Relaxed surfaces of MgNiO2 (P4/mmm)

Miller indices refer to the conventional cell with roughly a = 3.0 Å, c = 4.2 Å. A slab's termination, or an adsorbate's site, needn't be the most stable one. Unless it was free, the lattice is the bulk crystal's, which may come from another functional.

A (110) slab (10 Mg, 10 Ni and 20 O atoms), relaxed in r2SCAN+U:
40
Lattice="5.9204 0 0 0.0116 5.9204 0 0 0 22.701" pbc="T T F"
O 4.442 1.479 7.145
O 1.488 4.439 7.145
Ni 2.96 0 7.195
O 1.481 1.478 7.158
Ni 0.006 2.96 7.195
Mg 2.964 2.959 7.188
O 4.447 4.438 7.158
Mg 5.93 5.919 7.188
Ni 4.44 1.477 9.242
Ni 1.486 4.437 9.242
Mg 1.48 1.477 9.256
O 2.963 2.957 9.264
O 5.922 2.956 9.256
Mg 4.446 4.437 9.256
O 2.968 5.917 9.256
O 5.929 5.917 9.264
O 1.479 1.477 11.35
O 4.44 1.477 11.35
Mg 2.962 2.957 11.35
Ni 5.923 2.957 11.35
O 1.485 4.437 11.35
O 4.445 4.437 11.35
Ni 2.968 5.917 11.35
Mg 5.929 5.917 11.35
Mg 1.479 1.476 13.445
O 2.962 2.956 13.437
O 5.923 2.957 13.445
Mg 4.445 4.436 13.445
O 2.968 5.917 13.445
O 5.928 5.916 13.437
Ni 4.439 1.476 13.459
Ni 1.485 4.437 13.459
O 1.478 1.475 15.543
Mg 2.961 2.955 15.513
Ni 5.919 2.953 15.506
O 4.444 4.435 15.543
Ni 2.965 5.913 15.506
Mg 5.927 5.915 15.513
O 4.437 1.474 15.556
O 1.483 4.434 15.556

A (001) slab (6 Mg, 6 Ni and 12 O atoms), relaxed in r2SCAN+U with the first 8 atoms held:
24
Lattice="2.964 0 0 0 5.9245 0 0 0 24.7756" pbc="T T F"
O 0 0 11.342
Ni 1.482 1.481 11.342
O 0 2.962 11.342
Ni 1.482 4.443 11.342
Mg 0 0 13.433
O 1.482 1.481 13.433
Mg 0 2.962 13.433
O 1.482 4.443 13.433
O 0 0 7.167
Ni 1.482 1.481 7.184
O 0 2.962 7.167
Ni 1.482 4.443 7.184
Mg 0 0 9.246
Mg 0 2.962 9.246
O 1.482 1.481 9.256
O 1.482 4.443 9.256
O 0 0 15.516
Ni 1.482 1.481 15.533
O 0 2.962 15.516
Ni 1.482 4.443 15.533
Mg 0 0 17.568
O 1.482 1.481 17.645
Mg 0 2.962 17.568
O 1.482 4.443 17.645
